Relaxed point defects in Pt5Cd2AlSi7 (R3m)

Each is one defect in a periodic cell, named by the atoms that it adds and removes. Nearby atoms may have rearranged, and its site needn't be the most stable one. Unless it was free, the lattice is the bulk crystal's, which may come from another functional.

One interstitial He atom (Al4Cd8HePt20Si28), relaxed in r2SCAN with the lattice free:
61
Lattice="-4.1021 -7.105 0 0 14.2101 0 0 23.6835 -17.4925" pbc="T T T"
Cd -4.1 18.954 -16.03
Cd -2.056 22.51 -16.03
Cd -4.1 26.05 -16.03
Cd -2.042 29.615 -16.03
Cd -4.1 16.578 -14.475
Cd -2.043 20.141 -14.475
Cd -2.056 27.246 -14.475
Cd -4.1 23.69 -14.444
Pt -4.1 11.874 -12.961
Pt -2.071 15.388 -12.961
Pt -4.1 18.954 -12.99
Pt -2.027 22.493 -12.961
Si -2.071 17.782 -12.388
Si -4.1 21.297 -12.388
Si -2.027 24.887 -12.388
Si -4.1 14.217 -12.336
He -4.1 9.48 -11.45
Si -4.1 11.874 -10.572
Si -2.072 15.388 -10.572
Si -4.1 18.954 -10.602
Si -2.027 22.493 -10.572
Pt -4.1 7.103 -9.806
Pt -2.041 10.669 -9.806
Pt -4.1 14.217 -9.78
Pt -2.057 17.774 -9.806
Si -4.1 9.48 -8.9
Si -2.045 13.03 -8.914
Si -4.1 16.59 -8.914
Si -2.054 20.135 -8.914
Al -4.1 7.111 -7.272
Al -2.049 10.665 -7.272
Al -4.1 14.217 -7.256
Al -2.05 17.77 -7.272
Pt -4.1 2.378 -6.405
Pt -2.052 5.926 -6.405
Pt -4.1 9.48 -6.405
Pt -2.047 13.031 -6.405
Si -4.1 4.743 -5.698
Si -2.049 8.296 -5.7
Si -4.1 11.848 -5.7
Si -2.049 15.401 -5.7
Si -4.1 2.376 -3.965
Si -2.05 5.927 -3.965
Si -4.1 9.48 -3.965
Si -2.048 13.032 -3.965
Pt -4.1 -2.362 -3.191
Pt -2.049 1.191 -3.191
Pt -4.1 4.743 -3.188
Pt -2.049 8.296 -3.191
Si -4.1 0.007 -2.394
Si -2.049 3.559 -2.391
Si -4.1 7.112 -2.391
Si -2.05 10.664 -2.391
Si -4.1 -2.361 -0.626
Si -2.05 1.191 -0.626
Si -4.1 4.743 -0.624
Si -2.049 8.296 -0.626
Pt -4.1 0.007 -0.032
Pt -2.049 3.559 -0.028
Pt -4.1 7.112 -0.028
Pt -2.05 10.664 -0.028
